Relaxed structures from a DFT study of the aqueous equilibrium [Cd(C3H4N2)(H2O)5]²⁺ ⇌ [Cd(C3H4N2)(OH)(H2O)4]⁺ + H⁺; ligand, in any protonation state: imidazole

They can include metastable forms and fragments. Learned potentials proposed many of the starting structures.

A dissolved species (3 C, 1 Cd, 14 H, 2 N and 5 O atoms, charge +2, singlet), relaxed in B3LYP-D4 in a continuum of water:
25
pbc="F F F"
Cd -0.27 -0.837 -0.101
C 1 3.33 0.634
C 0.109 2.289 0.705
N 0.674 1.176 0.112
C 1.882 1.532 -0.31
N 2.109 2.826 -0.01
H 0.946 4.36 0.976
H -0.889 2.266 1.138
H 2.598 0.894 -0.823
O -1.933 -0.494 1.57
O -1.794 -0.161 -1.798
O 1.106 -1.908 1.508
O 1.245 -1.583 -1.767
O -1.242 -2.968 -0.305
H -1.994 -3.086 0.298
H 1.379 -1.3 2.214
H 1.342 -2.549 -1.77
H -1.702 0.256 2.143
H -2.149 0.726 -1.627
H 2.962 3.341 -0.226
H -2.573 -0.738 -1.854
H 0.648 -2.633 1.964
H -2.79 -0.252 1.181
H 0.939 -1.359 -2.661
H -1.603 -3.127 -1.192

A dissolved species (3 C, 1 Cd, 12 H, 2 N and 4 O atoms, charge +2, singlet), relaxed in B3LYP-D4 in a continuum of water:
22
pbc="F F F"
Cd -0.617 0.115 0.654
C 2.356 0.278 -2.558
C 1.317 0.8 -1.832
N 0.974 -0.102 -0.841
C 1.786 -1.148 -0.964
N 2.631 -0.947 -1.992
H 2.912 0.661 -3.41
H 0.801 1.749 -1.952
H 1.787 -2.039 -0.341
O -0.339 0.848 2.814
O -2.818 -0.411 0.249
O -0.34 -2.022 1.596
O -1.139 2.357 0.182
H -1.117 2.548 -0.77
H -0.546 -2.739 0.974
H -3.17 -1.074 0.867
H -0.764 1.705 2.985
H -0.914 -2.179 2.364
H 3.354 -1.598 -2.294
H -0.705 0.242 3.479
H -3.416 0.352 0.321
H -2.033 2.605 0.469

A dissolved species (3 C, 1 Cd, 14 H, 2 N and 5 O atoms, charge +2, singlet), relaxed in B3LYP-D4 in a continuum of water:
25
pbc="F F F"
Cd -0.058 -0.289 0.835
C -0.082 1.965 -2.966
C -0.416 1.78 -1.648
N 0.12 0.582 -1.215
C 0.766 0.051 -2.247
N 0.663 0.861 -3.319
H -0.301 2.765 -3.668
H -0.999 2.419 -0.99
H 1.305 -0.895 -2.25
O -2.192 -1.248 0.416
O -0.21 -1.202 2.993
O 1.973 0.657 1.619
O -1.182 1.548 1.835
O 1.075 -2.306 0.275
H 1.072 0.681 -4.235
H -2.277 -1.551 -0.503
H -2.371 -2.034 0.958
H -0.313 -2.167 2.983
H -0.981 -0.869 3.481
H 2.681 0.606 0.956
H 2.326 0.201 2.401
H -2.057 1.702 1.442
H -0.702 2.382 1.706
H 0.466 -3.055 0.169
H 1.693 -2.583 0.971

A dissolved species (3 C, 1 Cd, 14 H, 2 N and 5 O atoms, charge +2, singlet), relaxed in B3LYP-D4 in a continuum of water:
25
pbc="F F F"
Cd -0.423 0.024 -0.708
C 0.767 0.724 2.242
C 1.755 0.366 3.124
N 2.458 -0.644 2.506
C 1.906 -0.876 1.298
N 0.876 -0.06 1.108
H -0.004 1.484 2.343
H 2.015 0.731 4.114
H 2.27 -1.626 0.599
O -1.781 0.103 -2.627
O -1.866 -1.697 0.071
O -1.845 1.739 0.118
O 0.882 1.668 -1.814
O 0.806 -1.624 -1.901
H 3.262 -1.138 2.891
H -1.841 -0.76 -3.068
H -2.699 0.344 -2.419
H -1.946 -1.686 1.039
H -2.776 -1.618 -0.258
H -2.048 2.406 -0.559
H -2.709 1.399 0.401
H 1.22 2.336 -1.196
H 0.373 2.17 -2.472
H 1.056 -1.328 -2.791
H 0.294 -2.436 -2.04

A dissolved species with 12 outer waters (3 C, 1 Cd, 38 H, 2 N and 17 O atoms, charge +2, singlet), relaxed in B3LYP-D4 in a continuum of water:
61
pbc="F F F"
Cd 0.491 0.106 -0.394
C 3.079 3.397 1.145
C 1.932 2.643 1.141
N 1.984 1.75 0.088
C 3.137 1.958 -0.534
N 3.823 2.946 0.077
H 3.423 4.198 1.794
H 1.085 2.682 1.819
H 3.498 1.423 -1.409
O -0.947 0.89 1.321
O -0.873 1.511 -1.768
O 1.629 -1.365 1.114
O 1.833 -0.504 -2.251
O -0.643 -1.85 -0.878
H -1.291 -2.155 -0.201
H 2.088 -0.842 1.82
H 2.301 -1.319 -1.953
H -0.633 0.77 2.253
H -1.026 2.302 -1.193
H 4.735 3.296 -0.21
H -1.766 1.096 -1.869
H 1 -1.961 1.592
H -1.855 0.514 1.247
H 1.316 -0.736 -3.056
H -1.13 -1.85 -1.735
O -1.943 -1.746 -3.286
H -2.289 -2.548 -3.703
H -1.194 -1.427 -3.855
O -2.439 -2.587 1.071
H -3.079 -3.291 0.89
H -2.938 -1.732 1.036
O -0.148 -2.94 2.485
H -1.013 -2.871 2.008
H 0.075 -3.884 2.489
O -0.481 -1.727 4.915
H -1.395 -1.864 5.207
H -0.395 -2.247 4.078
O 3.099 -2.522 -0.896
H 2.615 -2.207 -0.094
H 2.79 -3.43 -1.038
O 0.038 1.933 -4.306
H -0.658 2.371 -4.819
H -0.313 1.881 -3.382
O -3.427 -0.109 0.728
H -4.25 0.25 1.092
H -3.475 0.017 -0.253
O -3.264 0.221 -1.983
H -2.926 -0.536 -2.524
H -3.972 0.631 -2.502
O 2.694 0.12 3.138
H 1.805 0.416 3.451
H 3.099 0.92 2.768
O 0.084 0.67 3.824
H -0.132 1.402 4.421
H -0.183 -0.162 4.302
O 0.242 -0.747 -4.506
H 0.157 0.241 -4.586
H 0.587 -1.062 -5.355
O -1.239 3.39 0.186
H -2.158 3.684 0.276
H -1.165 2.595 0.765

A dissolved species with 12 outer waters (3 C, 1 Cd, 40 H, 2 N and 18 O atoms, charge +2, singlet), relaxed in B3LYP-D4 in a continuum of water:
64
pbc="F F F"
Cd 0.875 0.164 0.425
C 1.934 4.397 -0.361
C 1.14 3.415 0.177
N 1.701 2.184 -0.101
C 2.809 2.411 -0.793
N 2.981 3.737 -0.968
H 1.851 5.48 -0.366
H 0.215 3.511 0.738
H 3.495 1.656 -1.172
O 0.015 0.655 2.694
O -1.369 1.312 0.182
O 2.839 -0.108 1.983
O 2.728 -1.115 -0.677
O 0.049 -1.965 0.854
H -0.721 -1.914 1.46
H 2.691 0.245 2.884
H 2.926 -1.827 -0.039
H 0.699 0.779 3.389
H -1.394 1.713 -0.712
H 3.756 4.172 -1.465
H -2.1 0.653 0.213
H 2.894 -1.081 2.088
H -0.554 1.463 2.721
H 2.411 -1.587 -1.481
H -0.236 -2.478 0.054
O 0.127 -0.148 -1.914
H -0.768 -0.568 -1.895
H 0.685 -0.799 -2.396
O -2.382 -1.317 -1.988
H -2.794 -1.112 -1.119
H -2.753 -0.665 -2.63
O 1.532 -2.329 -2.814
H 1.743 -2.645 -3.724
H 0.811 -2.892 -2.459
O -1.12 2.171 -2.485
H -0.64 2.974 -2.735
H -0.457 1.44 -2.47
O -1.812 2.695 2.502
H -2.533 2.161 2.905
H -1.763 2.373 1.573
O -3.295 -0.655 0.521
H -2.902 -0.989 1.357
H -4.192 -0.363 0.742
O -1.863 -1.252 2.808
H -1.131 -0.59 2.932
H -1.816 -1.873 3.55
O -0.64 -3.326 -1.412
H -1.362 -2.745 -1.749
H -1.022 -4.213 -1.331
O -3.622 0.888 3.659
H -3.145 0.077 3.384
H -4.494 0.817 3.241
O 2.205 -3.117 -5.37
H 2.419 -4.06 -5.451
H 1.496 -2.974 -6.017
O -3.141 0.709 -3.697
H -4.011 1.099 -3.521
H -2.491 1.359 -3.343
O 2.562 -2.833 1.609
H 2.708 -3.686 2.045
H 1.593 -2.744 1.472
O 2.108 0.961 4.475
H 2.145 0.44 5.293
H 2.378 1.858 4.727

A dissolved species (3 C, 1 Cd, 11 H, 2 N and 4 O atoms, charge +1, singlet), relaxed in B3LYP-D4 in a continuum of water:
21
pbc="F F F"
Cd -0.231 -1.241 0.232
C 0.584 2.979 1.112
C 0.68 1.636 1.372
N -0.03 0.946 0.406
C -0.544 1.85 -0.421
N -0.191 3.087 -0.021
H 0.989 3.849 1.622
H 1.202 1.125 2.176
H -1.158 1.647 -1.295
O 2.01 -1.479 1.2
O -0.812 -3.071 1.116
O 0.864 -1.62 -1.852
O -2.187 -0.927 -1.226
H 0.232 -1.598 -2.589
H 2.659 -0.913 0.752
H -1.737 -3.237 0.882
H -2.843 -0.337 -0.82
H -2.655 -1.768 -1.354
H -0.456 3.953 -0.487
H 2.353 -2.38 1.094
H 1.27 -2.501 -1.898

A dissolved species (3 C, 1 Cd, 9 H, 2 N and 3 O atoms, charge +1, singlet), relaxed in B3LYP-D4 in a continuum of water:
18
pbc="F F F"
Cd -0.841 1.269 0.164
C 0.736 -2.647 1.247
C -0.288 -1.779 0.969
N 0.25 -0.529 0.714
C 1.57 -0.637 0.835
N 1.893 -1.903 1.156
H 0.746 -3.704 1.495
H -1.359 -1.962 0.933
H 2.296 0.162 0.698
O 0.895 2.193 -1.155
O -1.971 2.866 0.896
O -2.091 0.281 -1.587
H -2.39 3.299 0.137
H -1.531 -0.217 -2.205
H 1.168 1.603 -1.877
H -2.559 0.93 -2.137
H 0.636 3.022 -1.59
H 2.84 -2.248 1.305

A dissolved species (3 C, 1 Cd, 7 H, 2 N and 2 O atoms, charge +1, singlet), relaxed in B3LYP-D4 in a continuum of water:
15
pbc="F F F"
Cd 0.33 1.775 0.11
C -1.08 -2.083 1.434
C -0.989 -0.72 1.543
N -0.193 -0.252 0.51
C 0.188 -1.307 -0.207
N -0.332 -2.423 0.328
H -1.6 -2.825 2.033
H -1.432 -0.052 2.277
H 0.825 -1.29 -1.09
O 1.172 1.404 -2.057
O 0.531 3.767 0.551
H -0.19 -3.366 -0.032
H 0.55 0.925 -2.63
H 1.367 2.232 -2.527
H 0.854 4.216 -0.245

A dissolved species (3 C, 1 Cd, 11 H, 2 N and 4 O atoms, charge +1, singlet), relaxed in B3LYP-D4 in a continuum of water:
21
pbc="F F F"
Cd 0.155 -0.448 -1.186
C 0.783 2.208 2.25
C 0.508 1.965 0.928
N 0.547 0.6 0.709
C 0.841 0.028 1.872
N 0.988 0.972 2.821
H 0.85 3.13 2.821
H 0.288 2.669 0.13
H 0.952 -1.038 2.055
O -2.039 -1.299 -0.743
O 0.779 -0.912 -3.151
O -1.019 1.533 -2.03
O 0.857 -2.58 -0.18
H 1.246 -1.76 -3.129
H -2.72 -0.716 -1.115
H -1.537 1.329 -2.825
H 0.976 -3.254 -0.87
H 0.179 -2.948 0.41
H -2.188 -2.159 -1.169
H 1.216 0.793 3.798
H -1.662 1.888 -1.396

A dissolved species (3 C, 1 Cd, 13 H, 2 N and 5 O atoms, charge +1, singlet), relaxed in B3LYP-D4 in a continuum of water:
24
pbc="F F F"
Cd -1.125 -0.363 -0.162
C 2.817 1.084 1.194
C 1.51 0.716 1.395
N 0.959 0.344 0.184
C 1.909 0.482 -0.733
N 3.044 0.927 -0.156
H 3.588 1.435 1.874
H 0.935 0.695 2.318
H 1.812 0.274 -1.796
O -3.158 -0.977 -0.398
O -0.197 -2.133 -1.63
O -0.82 -1.786 1.844
O -1.856 1.465 1.344
O -1.146 1.149 -2.141
H 0.079 -2.153 1.874
H -0.915 -2.687 -1.977
H -1.387 1.429 2.193
H -3.228 -1.461 -1.233
H -0.702 1.986 -1.932
H 0.212 -1.74 -2.418
H 3.919 1.114 -0.642
H -2.054 1.403 -2.372
H -2.792 1.359 1.573
H -1.402 -2.561 1.799

A dissolved species (3 C, 1 Cd, 11 H, 2 N and 4 O atoms, charge +1, singlet), relaxed in B3LYP-D4 in a continuum of water:
21
pbc="F F F"
Cd -0.973 -0.85 0.217
C 1.815 1.511 -2.222
C 0.836 0.563 -2.066
N 0.512 0.476 -0.725
C 1.276 1.352 -0.081
N 2.073 1.992 -0.957
H 2.339 1.879 -3.1
H 0.35 -0.055 -2.816
H 1.275 1.54 0.991
O -2.483 -2.307 -0.009
O -0.689 -0.087 2.458
O 0.858 -2.386 0.838
O -2.661 0.927 0.103
H 2.752 2.713 -0.717
H -2.068 -3.18 0.044
H -1.485 -0.23 2.996
H 0.012 -0.584 2.91
H 0.567 -3.311 0.869
H 1.553 -2.368 0.161
H -2.369 1.731 0.561
H -3.488 0.676 0.546

A dissolved species (3 C, 1 Cd, 11 H, 2 N and 4 O atoms, charge +1, singlet), relaxed in B3LYP-D4 in a continuum of water:
21
pbc="F F F"
Cd -1.167 0.144 0.518
C 3.017 1.03 -0.463
C 1.724 1.395 -0.183
N 0.981 0.252 0.049
C 1.804 -0.783 -0.088
N 3.04 -0.345 -0.397
H 3.903 1.614 -0.697
H 1.283 2.387 -0.132
H 1.542 -1.832 0.024
O -2.789 0.785 1.712
O -1.896 -1.3 -1.233
O -0.809 -1.947 1.762
O -1.62 1.918 -1.121
H -1.653 -2.368 1.992
H -2.789 0.263 2.527
H -2.635 -1.865 -0.954
H -0.864 2.523 -1.201
H 3.852 -0.94 -0.554
H -2.352 2.479 -0.817
H -2.239 -0.795 -1.987
H -0.333 -2.614 1.241

A dissolved species (3 C, 1 Cd, 13 H, 2 N and 5 O atoms, charge +1, singlet), relaxed in B3LYP-D4 in a continuum of water:
24
pbc="F F F"
Cd -0.409 -0.378 0.434
C 1.665 2.157 -2.439
C 1.654 1.274 -1.375
N 0.339 0.95 -1.123
C -0.379 1.646 -2.037
N 0.373 2.389 -2.854
H 2.521 2.632 -2.922
H 2.472 0.858 -0.788
H -1.468 1.591 -2.086
O -2.064 1.115 1.329
O 1.03 -2.239 -0.102
O 1.153 0.333 2.13
O -2.186 -1.378 -0.82
O -1.198 -1.774 2.146
H -1.833 2.039 1.142
H -1.872 -1.705 -1.679
H 1.464 -2.608 0.685
H -1.113 -2.715 1.919
H 1.819 0.914 1.727
H 1.759 -1.94 -0.67
H 1.661 -0.404 2.505
H -0.681 -1.666 2.962
H -2.135 1.066 2.296
H -2.57 -2.154 -0.382

A dissolved species (3 C, 1 Cd, 11 H, 2 N and 4 O atoms, charge +1, singlet), relaxed in B3LYP-D4 in a continuum of water:
21
pbc="F F F"
Cd -0.471 1.102 -0.434
C 0.209 -2.268 2.297
C 0.247 -0.938 1.965
N -0.274 -0.782 0.693
C -0.621 -1.991 0.264
N -0.342 -2.908 1.209
H 0.517 -2.804 3.191
H 0.607 -0.093 2.546
H -1.065 -2.227 -0.7
O 1.674 1.151 -1.49
O -1.643 2.808 -0.867
O -1.132 -0.148 -2.446
O 0.666 2.341 1.341
H -0.514 -3.909 1.125
H 1.599 1.098 -2.457
H 2.144 1.984 -1.321
H -2.23 2.591 -1.606
H -1.362 0.466 -3.161
H -0.402 -0.681 -2.801
H 0.868 3.25 1.067
H 1.523 1.958 1.586

A dissolved species (3 C, 1 Cd, 13 H, 2 N and 5 O atoms, charge +1, singlet), relaxed in B3LYP-D4 in a continuum of water:
24
pbc="F F F"
Cd -1.132 -0.378 -0.155
C 2.816 1.078 1.172
C 1.515 0.698 1.385
N 0.951 0.338 0.176
C 1.888 0.496 -0.751
N 3.027 0.941 -0.182
H 3.594 1.426 1.847
H 0.952 0.66 2.315
H 1.778 0.301 -1.815
O -3.162 -1.007 -0.372
O -0.182 -2.15 -1.605
O -0.816 -1.77 1.873
O -1.858 1.476 1.324
O -1.185 1.127 -2.137
H 0.073 -2.158 1.892
H -0.873 -2.594 -2.122
H -1.401 1.435 2.18
H -3.237 -1.507 -1.197
H -0.736 1.963 -1.937
H 0.409 -1.76 -2.269
H 3.894 1.142 -0.677
H -2.1 1.381 -2.338
H -2.799 1.391 1.543
H -1.418 -2.531 1.849

A dissolved species with 12 outer waters (3 C, 1 Cd, 37 H, 2 N and 17 O atoms, charge +1, singlet), relaxed in B3LYP-D4 in a continuum of water:
60
pbc="F F F"
Cd 0.096 -0.03 0.675
C 4.039 1.489 2.05
C 2.739 1.096 2.253
N 2.201 0.691 1.049
C 3.149 0.835 0.133
N 4.274 1.315 0.704
H 4.8 1.868 2.727
H 2.163 1.079 3.174
H 3.059 0.61 -0.926
O -1.834 -0.997 0.299
O 1.119 -1.59 -0.951
O 0.344 -1.309 2.75
O -0.74 1.764 2.082
O 0.05 1.659 -1.094
H 1.179 -1.845 2.784
H 0.369 -2.126 -1.301
H -0.571 1.504 3.02
H -1.714 -1.571 -0.48
H 0.231 2.499 -0.613
H 1.354 -0.997 -1.71
H 5.146 1.511 0.216
H -0.823 1.751 -1.545
H -1.712 1.951 2.008
H -0.42 -1.936 2.724
O 3.357 -2.683 0.15
H 4.065 -2.049 -0.042
H 2.552 -2.306 -0.288
O -1.95 -2.692 2.291
H -2.679 -2.45 2.882
H -2 -2.043 1.515
O -2.327 1.541 -2.43
H -2.95 1.241 -1.713
H -2.739 2.313 -2.844
O -1.184 -2.57 -2.065
H -1.405 -3.432 -2.448
H -1.232 -1.911 -2.805
O -1.982 -0.828 -6.473
H -2.94 -0.954 -6.56
H -1.789 -0.052 -7.022
O 2.722 -2.595 2.794
H 2.993 -2.658 1.841
H 2.706 -3.509 3.115
O -3.695 0.621 -0.318
H -2.971 -0.076 -0.06
H -4.522 0.131 -0.439
O 0.586 3.709 0.688
H 0.163 3.085 1.327
H 1.534 3.657 0.886
O -3.37 2.334 1.743
H -3.923 2.064 2.492
H -3.604 1.71 1.007
O 1.414 0.204 -2.999
H 0.59 -0.079 -3.456
H 1.083 0.883 -2.368
O -1.147 -0.526 -3.849
H -1.646 0.215 -3.434
H -1.473 -0.601 -4.776
O -0.058 0.711 4.515
H -0.787 0.495 5.114
H 0.11 -0.117 3.997

A dissolved species with 12 outer waters (3 C, 1 Cd, 35 H, 2 N and 16 O atoms, charge +1, singlet), relaxed in B3LYP-D4 in a continuum of water:
57
pbc="F F F"
Cd 0.643 0.107 0.406
C 1.88 4.333 0.524
C 2.153 2.992 0.4
N 0.965 2.291 0.469
C -0.002 3.189 0.632
N 0.514 4.43 0.67
H 2.526 5.206 0.521
H 3.109 2.492 0.266
H -1.063 2.972 0.729
O 2.825 -0.263 1.428
O -0.243 -1.362 1.756
O 1.53 -0.854 -1.5
O -1.451 0.443 -0.75
H 0.943 -0.59 -2.259
H 3.442 -0.221 0.66
H -0.888 -1.87 1.241
H -2.039 0.946 -0.138
H -1.895 -0.431 -0.886
H -0.064 5.279 0.804
H 2.757 -1.214 1.666
H 1.47 -1.839 -1.373
O -3.427 4.411 1.644
H -3.243 3.451 1.502
H -3.731 4.473 2.562
O -1.526 6.33 1.061
H -2.206 5.653 1.301
H -1.457 6.902 1.84
O 1.416 -3.434 -0.758
H 1.992 -4.111 -1.186
H 1.722 -3.345 0.177
O 4.108 -0.032 -1.01
H 3.242 -0.341 -1.367
H 4.75 -0.705 -1.281
O -3.001 1.699 1.176
H -2.545 1.241 1.937
H -3.888 1.308 1.14
O -1.194 -4.053 -0.278
H -1.242 -4.157 0.684
H -0.238 -3.873 -0.469
O -0.209 0.176 -3.283
H -0.772 -0.559 -3.625
H -0.72 0.524 -2.524
O 2.953 -5.307 -2.07
H 2.977 -6.169 -1.624
H 3.885 -5.052 -2.153
O -1.607 0.45 3.11
H -2.126 0.028 3.81
H -1.114 -0.298 2.646
O -2.581 -1.982 -1.28
H -3.517 -2.092 -1.055
H -2.107 -2.751 -0.86
O 1.91 -2.835 1.871
H 1.946 -3.451 2.617
H 1.025 -2.344 1.933
O -1.819 -1.979 -3.931
H -2.194 -2.027 -3.018
H -2.574 -1.784 -4.506

A dissolved species with 12 outer waters (3 C, 1 Cd, 39 H, 2 N and 18 O atoms, charge +1, singlet), relaxed in B3LYP-D4 in a continuum of water:
63
pbc="F F F"
Cd 0.095 0.309 -0.392
C 1.805 2.049 3.36
C 1.221 1.042 2.634
N 1.316 1.342 1.287
C 1.939 2.513 1.201
N 2.25 2.966 2.432
H 1.942 2.193 4.428
H 0.749 0.129 2.985
H 2.173 3.047 0.283
O 1.349 0.628 -2.2
O 3.315 -1.093 -1.949
O -1.677 0.334 1.248
O -0.943 2.48 -0.897
O -1.467 -0.84 -1.877
O 0.502 -1.776 0.619
H 2.736 3.837 2.635
H 1.641 1.555 -2.15
H 3.621 -0.91 -1.034
H 2.584 -0.409 -2.088
H -2.501 0.028 0.8
H -1.784 1.296 1.433
H -1.423 2.803 -0.114
H -1.592 2.444 -1.647
H -1.22 -1.795 -1.963
H -1.267 -0.433 -2.753
H 1.012 -2.35 -0.006
H -0.371 -2.226 0.715
O -0.498 0.587 -3.974
H 0.315 0.62 -3.342
H -0.195 0.247 -4.828
O 1.813 -3.232 -1.282
H 2.406 -2.5 -1.607
H 2.398 -3.969 -0.993
O -1.94 -3.13 0.581
H -1.67 -3.421 -0.317
H -2.632 -2.46 0.413
O -2.428 2.312 -3.15
H -1.785 1.694 -3.576
H -3.248 1.803 -3.065
O -3.58 -0.91 -0.22
H -4.476 -0.682 -0.507
H -2.992 -0.824 -1.01
O 3.821 -0.481 0.772
H 3.681 -1.28 1.304
H 3.009 0.04 0.904
O 1.362 3.659 -1.916
H 0.513 3.331 -1.541
H 1.13 3.995 -2.794
O -2.628 2.253 4.34
H -2.423 1.288 4.268
H -3.586 2.3 4.476
O -0.783 -3.483 -1.953
H 0.198 -3.483 -1.812
H -0.951 -4.021 -2.74
O 3.462 -5.292 -0.438
H 3.248 -5.592 0.459
H 3.388 -6.09 -0.985
O -1.747 3.034 1.876
H -2.121 2.843 2.775
H -0.833 3.31 2.049
O -1.871 -0.367 3.904
H -1.782 -0.244 2.928
H -2.578 -1.021 4.013
